Relaxed structures from a DFT study of an O dangling bond (backed by two Al) near the interface of amorphous Al2O3 on monolayer WSe2

They can include metastable forms and reference structures, such as a clean host or a free molecule. Learned potentials proposed many of the starting structures, and made any amorphous part.

A periodic cell (Al64H7O100Se32W16, charge -1), relaxed in HSE06+D3(BJ):
219
Lattice="13.1978 0 0 0 11.4296 0 0 0 19.3007" pbc="T T T"
Se 3.833 6.424 1.632
Se 2.173 9.299 1.639
Se 5.485 9.306 1.635
Se 0.539 0.725 1.674
Se 3.835 0.732 1.653
Se 7.139 0.74 1.674
Se 10.426 0.745 1.689
Se 2.176 3.582 1.657
Se 5.488 3.579 1.671
Se 8.77 3.6 1.705
Se 12.059 3.621 1.725
Se 0.511 6.438 1.661
Se 7.14 6.434 1.657
Se 10.419 6.465 1.707
Se 8.782 9.311 1.659
Se 12.067 9.309 1.66
W 0.539 2.641 3.328
W 3.825 2.635 3.315
W 7.128 2.636 3.344
W 2.181 5.49 3.3
W 5.479 5.494 3.309
W 8.771 5.503 3.347
W 0.525 8.347 3.301
W 3.833 8.333 3.274
W 7.124 8.348 3.299
W 10.422 8.369 3.332
W 2.193 11.202 3.303
W 5.479 11.203 3.308
W 8.774 11.201 3.332
W 12.09 11.207 3.322
W 10.419 2.647 3.351
W 12.075 5.516 3.352
Se 3.827 6.444 4.948
Se 2.198 9.279 4.93
Se 5.461 9.286 4.941
Se 0.554 0.729 4.951
Se 3.834 0.726 4.965
Se 7.117 0.719 4.981
Se 10.435 0.723 4.973
Se 2.186 3.6 4.975
Se 5.465 3.595 4.976
Se 8.768 3.596 5.007
Se 12.086 3.596 4.993
Se 0.545 6.449 4.969
Se 7.11 6.462 4.975
Se 10.423 6.474 4.993
Se 8.751 9.289 4.971
Se 12.089 9.307 4.97
H 1.531 8.247 7.16
H 1.759 11.315 7.212
O 12.376 0.677 7.705
H 9.482 6.48 7.655
O 6.888 9.68 7.743
O 9.783 10.271 7.748
O 1.542 10.627 7.849
O 1.45 2.236 7.927
Al 10.658 0.398 8
O 9.485 5.572 7.955
O 1.418 7.754 7.982
O 9.15 1.145 8.072
O 6.874 6.051 8.133
O 4.294 7.594 8.1
O 7.027 3.418 8.199
O 11.815 3.423 8.324
O 12.081 6.181 8.262
Al 8.03 10.874 8.313
O 4.319 1.973 8.393
Al 5.471 9.031 8.444
O 12.218 9.079 8.358
O 6.792 0.778 8.525
Al 13.015 2.252 8.458
O 4.365 4.795 8.523
Al 13.056 10.67 8.642
Al 5.366 3.375 8.665
Al 7.979 4.899 8.734
Al 11.011 4.894 8.725
Al 12.959 7.512 8.709
O 4.303 10.389 8.665
Al 8.076 2.183 8.925
Al 5.415 6.383 8.881
Al 5.153 0.49 9.012
Al 2.814 7.425 9.029
Al 2.663 2.071 9.09
Al 10.622 9.491 9.057
O 9.291 3.604 9.274
Al 2.53 10.364 9.394
O 11.396 11.087 9.653
O 2.325 5.95 9.838
O 6.007 8.029 9.794
O 9.826 8.235 9.876
O 2.741 0.562 10.053
O 0.785 10.156 10.059
O 8.438 10.531 10.079
O 13.169 1.79 10.227
Al 3.603 4.711 10.173
O 2.945 8.748 10.216
O 2.496 3.272 10.415
O 5.374 3.406 10.491
O 0.152 7.474 10.465
O 10.66 5.458 10.566
O 4.961 5.937 10.628
O 7.877 1.864 10.661
O 7.71 4.945 10.66
O 5.148 0.706 10.755
Al 9.313 4.195 10.929
Al 11.977 0.758 11.146
Al 1.024 6.019 11.109
Al 8.549 8.995 11.085
O 0.061 4.498 11.258
Al 10.67 7.256 11.252
Al 8.611 0.328 11.409
Al 0.011 9.236 11.372
Al 6.252 1.891 11.48
Al 0.918 2.847 11.491
Al 6.093 4.775 11.536
Al 5.803 7.71 11.475
Al 3.565 0.678 11.678
O 10.275 0.96 11.668
O 11.488 8.861 11.707
O 9.056 7.465 11.936
Al 3.044 8.743 11.995
O 6.918 9.001 11.991
O 10.381 3.502 12.143
Al 11.693 4.739 12.145
O 12.64 10.858 12.242
O 3.642 10.421 12.402
O 7.119 0.489 12.508
O 1.875 1.038 12.543
O 2.038 6.202 12.469
O 1.353 8.898 12.531
O 9.105 10.115 12.466
O 12.557 1.879 12.634
O 6.626 3.332 12.635
O 6.487 6.384 12.595
O 11.633 6.477 12.619
O 4.418 7.824 12.593
O 4.278 1.95 12.813
O 4.531 4.798 12.999
Al 10.861 10.027 13.049
O 1.788 3.486 13.051
Al 10.594 1.939 13.234
Al 8.135 6.795 13.196
Al 0.331 0.544 13.457
O 8.794 5.266 13.553
Al 7.425 9.724 13.562
Al 2.659 5.125 13.701
O 8.737 2.267 13.815
O 12.197 4.3 13.803
Al 5.025 6.48 13.751
Al 2.732 2.007 13.883
Al 5.194 3.243 13.89
Al 7.941 3.836 13.883
O 10.824 0.105 14.043
Al 7.508 1.061 14.103
Al 3.97 10.45 14.129
Al 0.477 3.592 14.349
Al 11.81 7.083 14.252
O 7.909 8.134 14.326
O 10.994 8.709 14.346
Al 1.206 9.013 14.263
O 5.596 10.036 14.605
O 0.516 10.588 14.682
O 0.941 1.904 14.839
O 3.595 6.23 14.801
O 2.907 9.155 14.81
O 7.95 10.948 14.766
O 3.331 0.514 14.858
O 6.128 1.813 14.901
O 3.657 3.263 14.937
O 6.515 4.283 14.868
O 0.226 7.684 14.891
O 11.011 2.345 14.973
O 1.411 4.947 15.006
Al 11.221 4.096 15.325
O 5.888 6.976 15.387
O 11.161 5.983 15.484
Al 10.66 0.675 15.725
Al 7.597 7.679 16.047
O 9.517 4.191 16.058
Al 10.591 8.966 16.082
O 12.832 3.645 16.231
Al 4.45 6.481 16.296
Al 5.797 10.204 16.371
O 12.266 0.545 16.53
O 9.027 1.231 16.474
Al 6.656 4.73 16.544
O 9.437 7.731 16.49
O 9.947 10.492 16.498
Al 0.224 10.608 16.502
Al 8.265 10.957 16.517
Al 3.235 0.582 16.622
Al 0.282 1.884 16.625
Al 3.067 9.015 16.62
Al 6.11 1.81 16.669
Al 3.658 3.55 16.693
Al 0.919 4.862 16.685
Al 9.692 5.959 16.668
Al 0.211 7.843 16.711
O 7.792 6.018 16.849
O 12.183 9.107 16.847
O 7.205 9.262 16.792
O 4.093 10.448 16.936
O 4.884 4.856 16.982
O 1.375 9.205 16.952
O 6.627 0.2 17.065
O 1.53 0.55 17.055
O 4.358 1.931 17.137
Al 9.017 2.846 17.094
O 7.187 3.134 17.253
O 2.082 3.726 17.349
O 3.817 7.673 17.302
O 0.431 6.325 17.434
O 10.514 5.566 18.179
H 11.412 5.898 18.243
O 10.252 2.9 18.338
O 12.834 2.204 18.39
H 11.844 2.412 18.393
H 10.436 3.861 18.466
H 0.073 2.869 18.93

A periodic cell (Al64H7O100Se32W16, net moment 1 μB), relaxed in HSE06+D3(BJ):
219
Lattice="13.1978 0 0 0 11.4296 0 0 0 19.3007" pbc="T T T"
Se 3.79 6.472 1.631
Se 2.13 9.349 1.643
Se 5.438 9.358 1.634
Se 12.026 9.359 1.65
Se 0.496 0.773 1.673
Se 3.794 0.782 1.651
Se 7.096 0.792 1.675
Se 10.381 0.795 1.683
Se 2.133 3.632 1.661
Se 5.442 3.63 1.674
Se 8.726 3.647 1.698
Se 12.02 3.667 1.717
Se 0.466 6.485 1.655
Se 7.096 6.486 1.66
Se 10.37 6.515 1.704
Se 8.737 9.357 1.659
W 0.495 2.687 3.329
W 3.78 2.678 3.321
W 7.083 2.69 3.345
W 10.379 2.699 3.347
W 2.135 5.546 3.302
W 5.44 5.546 3.315
W 8.726 5.542 3.349
W 12.028 5.564 3.348
W 0.476 8.39 3.299
W 3.793 8.378 3.276
W 7.073 8.402 3.302
W 10.391 8.426 3.331
W 8.731 11.247 3.331
W 2.153 11.259 3.306
W 5.438 11.253 3.312
W 12.041 11.253 3.317
Se 2.152 9.329 4.927
Se 5.416 9.338 4.949
Se 0.505 0.775 4.954
Se 3.791 0.774 4.975
Se 7.078 0.771 4.984
Se 10.393 0.774 4.97
Se 2.14 3.649 4.979
Se 5.422 3.644 4.981
Se 8.727 3.64 5.013
Se 12.041 3.647 4.996
Se 0.495 6.497 4.973
Se 3.781 6.493 4.956
Se 7.07 6.514 4.983
Se 10.379 6.524 4.993
Se 8.71 9.337 4.974
Se 12.048 9.359 4.976
H 1.54 8.33 7.216
H 1.745 11.403 7.299
O 12.37 0.659 7.706
H 9.492 6.48 7.705
O 6.897 9.655 7.713
O 9.796 10.251 7.748
O 1.548 10.631 7.843
O 1.462 2.179 7.911
O 9.501 5.554 7.949
Al 10.662 0.378 8.049
O 1.438 7.749 7.979
O 9.155 1.126 8.057
O 6.889 6.026 8.112
O 4.313 7.579 8.095
O 7.034 3.394 8.191
O 12.096 6.176 8.232
O 11.842 3.42 8.299
O 12.234 9.063 8.348
Al 8.034 10.846 8.313
O 4.329 1.957 8.385
Al 5.486 9.015 8.447
O 6.798 0.749 8.512
Al 13.025 2.232 8.458
O 4.379 4.781 8.515
Al 13.064 10.655 8.65
Al 5.375 3.359 8.669
Al 7.993 4.875 8.73
Al 11.036 4.887 8.72
Al 12.977 7.497 8.711
O 4.314 10.371 8.659
Al 8.082 2.159 8.923
Al 5.437 6.366 8.877
Al 5.159 0.474 9.012
Al 2.835 7.407 9.031
Al 2.674 2.051 9.088
Al 10.636 9.46 9.054
O 9.302 3.578 9.265
Al 2.538 10.345 9.399
O 11.402 11.063 9.659
O 2.337 5.932 9.83
O 6.034 8.011 9.788
O 9.835 8.207 9.87
O 2.752 0.544 10.05
O 0.795 10.131 10.058
O 8.444 10.509 10.074
O 13.176 1.771 10.221
Al 3.619 4.694 10.171
O 2.962 8.731 10.216
O 2.502 3.257 10.404
O 5.374 3.396 10.491
O 0.159 7.45 10.464
O 10.679 5.44 10.554
O 4.977 5.927 10.621
O 7.878 1.839 10.655
O 7.723 4.925 10.65
O 5.157 0.691 10.752
Al 9.33 4.177 10.919
Al 1.039 5.998 11.107
Al 8.558 8.974 11.088
Al 11.988 0.745 11.157
O 0.075 4.478 11.258
Al 10.683 7.237 11.254
Al 8.619 0.306 11.41
Al 0.02 9.217 11.377
Al 6.259 1.871 11.486
Al 0.933 2.825 11.495
Al 6.106 4.761 11.535
Al 5.818 7.693 11.472
Al 3.575 0.661 11.678
O 10.282 0.948 11.665
O 11.497 8.845 11.702
O 9.069 7.446 11.936
Al 3.056 8.721 11.997
O 6.929 8.985 11.991
O 10.39 3.49 12.143
Al 11.708 4.72 12.147
O 12.652 10.841 12.243
O 3.649 10.405 12.4
O 7.127 0.473 12.51
O 1.884 1.032 12.535
O 2.058 6.189 12.463
O 1.364 8.879 12.531
O 9.116 10.101 12.461
O 12.568 1.863 12.63
O 6.639 3.318 12.63
O 6.505 6.366 12.593
O 11.643 6.458 12.619
O 4.435 7.808 12.593
O 4.294 1.936 12.809
O 4.546 4.784 12.998
Al 10.869 10.011 13.049
O 1.805 3.474 13.05
Al 10.6 1.925 13.236
Al 8.15 6.78 13.201
Al 0.343 0.529 13.457
O 8.81 5.254 13.569
Al 7.429 9.709 13.566
Al 2.677 5.115 13.699
O 8.748 2.253 13.819
O 12.211 4.284 13.805
Al 5.043 6.465 13.752
Al 2.747 1.995 13.879
Al 5.207 3.23 13.89
Al 7.951 3.822 13.875
O 10.834 0.091 14.041
Al 7.518 1.047 14.102
Al 3.981 10.434 14.127
Al 0.495 3.582 14.348
Al 11.822 7.066 14.252
O 7.922 8.123 14.329
O 11.008 8.693 14.345
Al 1.218 8.998 14.262
O 5.607 10.021 14.604
O 0.528 10.573 14.684
O 0.948 1.889 14.835
O 3.612 6.218 14.802
O 2.918 9.14 14.81
O 7.961 10.935 14.768
O 3.34 0.5 14.853
O 6.138 1.798 14.899
O 3.669 3.249 14.937
O 6.529 4.267 14.867
O 0.239 7.668 14.893
O 11.026 2.329 14.976
O 1.427 4.937 15.006
Al 11.236 4.082 15.326
O 5.908 6.957 15.392
O 11.18 5.969 15.493
Al 10.669 0.659 15.725
O 9.547 4.178 16.081
Al 7.612 7.665 16.051
Al 10.603 8.951 16.08
O 12.852 3.632 16.235
Al 4.465 6.469 16.297
Al 5.809 10.192 16.369
O 12.273 0.527 16.538
O 9.045 1.218 16.489
Al 6.671 4.72 16.54
O 9.451 7.717 16.495
O 9.958 10.476 16.499
Al 0.234 10.591 16.501
Al 8.277 10.943 16.517
Al 3.245 0.571 16.616
Al 0.283 1.865 16.612
Al 3.079 9.001 16.618
Al 6.12 1.798 16.667
Al 3.672 3.542 16.693
Al 0.938 4.856 16.684
Al 9.712 5.947 16.678
Al 0.222 7.827 16.71
O 7.215 9.248 16.797
O 7.809 6.003 16.861
O 12.195 9.092 16.85
O 4.104 10.437 16.937
O 4.901 4.845 16.986
O 1.387 9.19 16.959
O 6.639 0.189 17.069
O 1.538 0.543 17.057
O 4.368 1.919 17.139
Al 9.027 2.834 17.104
O 7.197 3.122 17.257
O 3.831 7.661 17.307
O 2.107 3.74 17.368
O 0.436 6.312 17.444
O 10.542 5.578 18.201
H 11.459 5.868 18.204
O 12.842 2.21 18.393
H 11.853 2.419 18.392
O 10.239 2.903 18.376
H 10.432 3.865 18.479
H 0.087 2.924 18.862

A periodic cell (Al64H8O100Se32W16), relaxed in r2SCAN+rVV10:
220
Lattice="13.1978 0 0 0 11.4296 0 0 0 19.3007" pbc="T T T"
Se 5.551 9.427 1.548
Se 0.614 0.84 1.618
Se 3.898 0.853 1.575
Se 7.211 0.864 1.581
Se 10.508 0.867 1.614
Se 2.242 3.701 1.587
Se 5.554 3.699 1.586
Se 8.848 3.722 1.62
Se 3.899 6.542 1.553
Se 0.584 6.561 1.595
Se 7.212 6.553 1.57
Se 10.498 6.589 1.63
Se 2.242 9.42 1.565
Se 8.861 9.432 1.575
Se 12.145 9.436 1.591
Se 12.133 3.744 1.657
W 2.255 5.609 3.244
W 5.551 5.613 3.239
W 0.599 8.47 3.247
W 3.905 8.452 3.208
W 7.195 8.468 3.22
W 5.552 11.329 3.234
W 0.611 2.76 3.279
W 3.897 2.755 3.254
W 7.2 2.758 3.268
W 10.49 2.767 3.292
W 8.845 5.625 3.277
W 12.145 5.636 3.297
W 10.499 8.49 3.269
W 2.268 11.319 3.252
W 8.845 11.329 3.256
W 12.159 11.329 3.274
Se 0.626 0.848 4.92
Se 3.913 0.847 4.918
Se 7.19 0.844 4.921
Se 10.493 0.846 4.935
Se 2.261 3.716 4.934
Se 5.543 3.715 4.922
Se 0.617 6.568 4.924
Se 3.904 6.562 4.897
Se 7.182 6.584 4.913
Se 10.49 6.595 4.948
Se 2.277 9.393 4.889
Se 5.534 9.412 4.878
Se 8.82 9.415 4.9
Se 12.16 9.428 4.932
Se 8.834 3.717 4.953
Se 12.154 3.717 4.957
H 1.461 8.074 7.119
H 1.731 11.191 7.141
H 9.56 6.27 7.444
O 12.358 0.613 7.681
H 7.463 8.522 7.735
O 6.982 9.367 7.791
O 9.72 10.294 7.762
O 1.497 10.547 7.822
O 1.415 2.233 7.909
O 9.469 5.456 7.945
Al 10.638 0.429 8.043
O 1.352 7.676 7.994
O 6.88 6.145 8.142
O 4.239 7.525 8.111
O 9.108 1.157 8.228
O 6.626 0.468 8.315
O 7.077 3.409 8.32
O 12.05 6.027 8.344
O 12.152 8.996 8.342
O 4.293 1.949 8.401
O 11.667 3.257 8.352
Al 8.043 10.901 8.369
Al 12.983 2.194 8.453
O 4.4 4.75 8.53
Al 5.337 8.952 8.493
O 4.234 10.316 8.611
Al 13.014 10.592 8.602
Al 5.382 3.311 8.703
Al 12.887 7.416 8.718
Al 10.932 4.765 8.837
Al 7.952 4.978 8.817
Al 5.375 6.321 8.894
Al 5.063 0.429 8.989
Al 2.749 7.35 9.039
Al 10.58 9.462 9.05
Al 2.621 2.027 9.078
Al 8.262 2.353 9.113
Al 2.462 10.293 9.38
O 9.32 3.719 9.541
O 11.365 11.047 9.645
O 2.303 5.866 9.845
O 5.946 8.03 9.832
O 9.77 8.219 9.881
O 2.71 0.495 10.023
O 0.736 10.1 10.038
O 8.364 10.49 10.108
O 13.162 1.74 10.224
Al 3.6 4.63 10.188
O 2.902 8.683 10.222
O 2.473 3.203 10.426
O 5.287 3.39 10.531
O 0.119 7.435 10.473
O 5.104 0.63 10.734
O 7.734 1.751 10.652
O 7.598 5.032 10.666
O 10.645 5.514 10.658
O 4.914 5.93 10.652
Al 11.955 0.728 11.145
Al 1.007 5.984 11.117
Al 8.524 8.966 11.122
Al 9.231 4.441 11.245
O 0.062 4.46 11.261
Al 10.694 7.261 11.285
Al 13.183 9.213 11.386
Al 8.554 0.288 11.451
Al 0.906 2.798 11.503
Al 5.75 7.665 11.508
Al 6.142 1.818 11.555
Al 6.021 4.752 11.592
Al 3.524 0.607 11.67
O 10.239 0.928 11.659
O 11.457 8.863 11.711
O 9.079 7.459 11.982
Al 2.994 8.665 12.013
O 6.896 8.933 12.034
O 10.441 3.475 12.16
Al 11.726 4.726 12.175
O 12.635 10.838 12.247
O 3.609 10.357 12.411
O 2.027 6.215 12.479
O 9.073 10.093 12.493
O 7.059 0.436 12.566
O 1.875 1.006 12.55
O 12.56 1.851 12.644
O 6.444 6.358 12.649
O 4.386 7.795 12.648
O 1.311 8.868 12.557
O 6.604 3.294 12.653
O 11.675 6.48 12.658
O 4.315 1.889 12.803
O 4.517 4.772 13.032
O 1.8 3.463 13.064
O 8.751 5.108 13.133
Al 10.832 10.006 13.076
Al 10.594 1.925 13.225
Al 8.107 6.746 13.171
Al 0.32 0.508 13.478
Al 7.375 9.658 13.616
Al 2.643 5.119 13.712
O 8.737 2.204 13.784
O 12.226 4.293 13.83
Al 5.01 6.473 13.818
Al 2.745 1.965 13.898
Al 5.204 3.218 13.923
Al 7.957 3.771 13.904
O 10.816 0.085 14.056
Al 3.959 10.385 14.142
Al 7.515 1.004 14.152
Al 11.82 7.075 14.291
Al 1.19 8.98 14.297
Al 0.492 3.562 14.373
O 7.903 8.037 14.363
O 10.984 8.696 14.38
O 5.59 9.964 14.634
O 0.502 10.558 14.714
O 3.574 6.203 14.841
O 7.941 10.875 14.803
O 3.343 0.466 14.874
O 6.149 1.816 14.94
O 0.953 1.874 14.859
O 6.561 4.32 14.87
O 2.889 9.109 14.854
O 10.996 2.329 14.982
O 3.671 3.209 14.959
O 1.418 4.921 15.037
O 0.225 7.651 14.952
Al 11.223 4.07 15.327
O 11.112 5.956 15.478
O 5.856 6.965 15.467
Al 10.655 0.662 15.741
O 9.42 4.185 15.926
Al 7.578 7.647 16.104
Al 10.579 8.955 16.125
O 12.813 3.625 16.248
O 8.973 1.214 16.418
Al 4.407 6.443 16.355
Al 5.781 10.157 16.414
O 12.261 0.538 16.549
O 9.428 7.715 16.538
O 9.945 10.488 16.549
Al 0.211 10.588 16.545
Al 3.231 0.534 16.647
Al 6.637 4.712 16.574
Al 8.253 10.922 16.556
Al 6.098 1.777 16.715
Al 0.3 1.87 16.658
Al 3.636 3.496 16.719
Al 0.901 4.831 16.712
Al 9.672 5.942 16.676
Al 3.043 8.974 16.673
Al 0.201 7.821 16.777
O 7.198 9.228 16.838
O 7.785 5.989 16.894
O 12.168 9.084 16.891
Al 8.985 2.833 17.028
O 4.861 4.807 17.003
O 1.358 9.185 17.015
O 4.083 10.399 16.976
O 6.611 0.163 17.095
O 1.527 0.515 17.082
O 4.346 1.886 17.169
O 7.17 3.117 17.271
O 2.041 3.644 17.353
O 3.753 7.615 17.375
O 0.388 6.281 17.477
O 10.52 5.476 18.148
O 10.262 2.869 18.225
H 11.425 5.805 18.212
O 12.825 2.188 18.402
H 11.826 2.382 18.36
H 10.451 3.829 18.394
H 0.032 2.897 18.921
